Relaxed structures from a DFT study of one Rh atom on free-standing monolayer 1H-WS2 with one W vacancy

They can include metastable forms and reference structures, such as a clean host or a free molecule. Learned potentials proposed many of the starting structures, and made any amorphous part.

A slab (RhS54W26, net moment 1 μB), relaxed in r2SCAN+rVV10:
81
Lattice="14.2655 8.2362 0 -14.2655 8.2362 0 0 0 17" pbc="T T F"
S -3.122 1.813 6.544
S -7.915 4.574 6.53
S -4.741 4.57 6.523
S -1.576 4.607 6.548
S 4.738 4.564 6.535
S 7.896 4.559 6.516
S -6.336 7.31 6.522
S -3.164 7.33 6.519
S 0.003 7.332 6.53
S 3.162 7.331 6.522
S 6.32 7.311 6.514
S 9.455 7.297 6.516
S 12.573 7.259 6.543
S -7.944 10.058 6.535
S -4.774 10.054 6.514
S -1.578 10.078 6.517
S 1.587 10.082 6.523
S 4.765 10.068 6.519
S 7.939 10.068 6.517
S -3.219 12.777 6.516
S 3.202 12.805 6.548
S 0.009 12.862 6.543
S 3.139 1.812 6.593
S 1.582 4.584 6.564
S -9.505 7.315 6.564
S -0.003 1.793 6.73
S 1.551 15.574 6.731
W -4.738 2.739 8.086
W 4.752 2.744 8.118
W -1.556 2.796 8.11
W -9.481 5.477 8.116
W -6.325 5.482 8.09
W -3.176 5.512 8.095
W 0.002 5.523 8.115
W 3.176 5.518 8.102
W 6.326 5.485 8.087
W 9.47 5.468 8.083
W -7.899 8.229 8.102
W -4.755 8.233 8.082
W 4.752 8.239 8.082
W 7.894 8.233 8.08
W 11.046 8.189 8.066
W -1.583 8.252 8.086
W 1.584 8.255 8.09
W -6.353 10.973 8.087
W -3.189 10.957 8.08
W 0.003 11.001 8.086
W 3.185 10.966 8.095
W 6.355 10.976 8.086
W -1.651 13.709 8.065
W 1.643 13.727 8.111
W 1.605 2.785 8.165
W -11.052 8.234 8.165
S 6.324 7.317 9.649
S 9.446 7.304 9.642
S 11.114 10.038 9.635
S -4.767 10.055 9.649
S -1.585 10.079 9.646
S 7.936 10.061 9.646
S -3.217 12.765 9.642
S -0.016 12.842 9.635
S 3.196 1.846 9.712
S -7.894 4.557 9.663
S -4.745 4.567 9.654
S -1.603 4.634 9.676
S 4.756 4.59 9.665
S 7.902 4.563 9.654
S 1.608 4.651 9.69
S 12.465 7.197 9.736
S -9.433 7.304 9.69
S -6.316 7.309 9.658
S -3.169 7.341 9.653
S 3.171 7.349 9.658
S -0.001 7.358 9.662
S -7.913 10.061 9.665
S 1.583 10.08 9.654
S 4.773 10.058 9.653
S 3.211 12.768 9.676
S 0.016 2.078 9.834
S -12.458 7.212 9.834
Rh 14.242 8.223 10.486

A slab (RhS54W26, net moment 3 μB), relaxed in r2SCAN+rVV10:
81
Lattice="14.2655 8.2362 0 -14.2655 8.2362 0 0 0 17" pbc="T T F"
S 3.118 1.815 6.549
S -7.898 4.56 6.514
S -4.739 4.565 6.535
S 4.737 4.569 6.525
S 7.911 4.573 6.528
S -9.46 7.299 6.517
S -6.323 7.312 6.514
S -3.164 7.33 6.523
S -0.006 7.329 6.532
S 3.161 7.328 6.52
S 6.333 7.309 6.52
S -7.943 10.068 6.518
S -4.769 10.067 6.518
S -1.589 10.08 6.521
S 1.576 10.076 6.515
S 4.772 10.054 6.512
S 7.943 10.059 6.533
S -3.208 12.8 6.541
S 3.219 12.776 6.513
S -0.01 12.859 6.535
S 1.693 15.493 6.538
S -3.138 1.815 6.592
S -1.583 4.582 6.57
S 1.572 4.602 6.555
S 9.502 7.316 6.559
S -1.565 15.563 6.705
S 0 1.773 6.761
W -4.753 2.745 8.117
W 4.735 2.739 8.09
W 1.556 2.795 8.124
W -9.473 5.468 8.081
W -6.329 5.485 8.086
W -3.179 5.518 8.104
W -0.004 5.523 8.121
W 3.174 5.512 8.098
W 6.323 5.482 8.089
W 9.48 5.477 8.111
W -11.05 8.192 8.069
W -7.897 8.233 8.08
W -4.754 8.239 8.082
W 4.753 8.233 8.081
W 7.897 8.229 8.099
W -1.587 8.255 8.09
W 1.581 8.252 8.086
W -6.357 10.976 8.085
W -3.187 10.966 8.093
W -0.005 11.001 8.083
W 3.187 10.957 8.078
W 6.351 10.973 8.084
W -1.646 13.726 8.097
W 1.649 13.71 8.058
W -1.606 2.784 8.172
W 11.05 8.235 8.16
S -9.448 7.303 9.642
S -6.327 7.317 9.649
S -11.112 10.038 9.643
S -7.937 10.061 9.647
S 1.582 10.081 9.644
S 4.765 10.056 9.647
S 0.012 12.846 9.627
S 3.213 12.766 9.638
S -4.759 4.589 9.665
S 1.603 4.638 9.683
S 4.745 4.569 9.656
S 7.894 4.558 9.661
S -1.612 4.653 9.695
S 3.168 7.343 9.653
S 6.315 7.31 9.656
S 9.433 7.304 9.685
S -3.174 7.35 9.659
S -0.001 7.36 9.665
S -4.774 10.059 9.652
S -1.584 10.082 9.652
S 7.911 10.06 9.662
S 11.066 10.079 9.712
S -3.21 12.771 9.67
S 6.36 12.799 9.652
S 1.795 15.434 9.734
S 12.465 7.218 9.815
S -0.017 2.09 9.855
Rh -14.243 8.226 10.488

A slab (RhS54W26, net moment 3 μB), relaxed in r2SCAN+rVV10:
81
Lattice="14.2655 8.2362 0 -14.2655 8.2362 0 0 0 17" pbc="T T F"
S 12.45 7.225 6.742
S -3.175 1.861 6.921
S 7.881 4.556 6.949
S 9.411 7.302 6.898
S 7.907 10.07 6.945
S -3.23 12.768 6.91
S 0.028 12.873 6.95
S -7.913 4.579 6.975
S -4.75 4.591 6.959
S -1.572 4.59 6.97
S 1.579 4.554 6.999
S 4.732 4.557 6.988
S -9.474 7.318 7.008
S -6.328 7.323 6.977
S -3.161 7.329 6.965
S 0.004 7.323 6.973
S 3.154 7.316 6.974
S 6.302 7.309 6.955
S -11.108 10.045 7.05
S -7.94 10.062 6.99
S -4.77 10.058 6.961
S -1.577 10.08 6.951
S 1.586 10.082 6.962
S 4.751 10.065 6.966
S 3.205 12.818 6.996
S -0.028 1.754 7.099
S -12.619 7.325 7.076
W 11.029 8.225 8.398
W -1.651 13.769 8.405
W -1.624 2.779 8.541
W -6.324 5.49 8.537
W -3.163 5.5 8.531
W 0.002 5.498 8.549
W 6.323 5.488 8.531
W 9.477 5.484 8.48
W -4.743 8.24 8.533
W 4.743 8.234 8.53
W 7.891 8.232 8.505
W -1.58 8.253 8.526
W 1.579 8.253 8.533
W -6.346 10.981 8.534
W -3.178 10.98 8.509
W -0.001 11.017 8.51
W 3.175 10.975 8.536
W 6.343 10.977 8.527
W 9.501 10.98 8.503
W 1.566 2.767 8.602
W -9.469 5.484 8.562
W 3.162 5.494 8.551
W -11.016 8.195 8.624
W -7.892 8.237 8.56
W -9.507 10.98 8.573
W 1.645 13.746 8.568
Rh -13.833 8.338 8.779
S 12.722 7.383 9.878
S 9.504 7.319 10.033
S 11.074 10.024 10.04
S -3.175 12.84 10.03
S -0.05 12.882 10.039
S -7.89 4.555 10.109
S -4.742 4.563 10.088
S -1.595 4.595 10.113
S 1.584 4.611 10.135
S 4.755 4.589 10.116
S 7.926 4.584 10.082
S -6.301 7.316 10.11
S -3.157 7.333 10.094
S -0.004 7.343 10.098
S 3.16 7.337 10.102
S 6.331 7.321 10.089
S -7.903 10.073 10.122
S -4.746 10.078 10.091
S -1.58 10.097 10.077
S 1.567 10.093 10.09
S 4.76 10.059 10.095
S 7.928 10.056 10.077
S 3.207 12.78 10.115
S 3.19 1.842 10.155
S -0.018 1.899 10.176
S -9.413 7.295 10.156
S -12.493 7.228 10.258
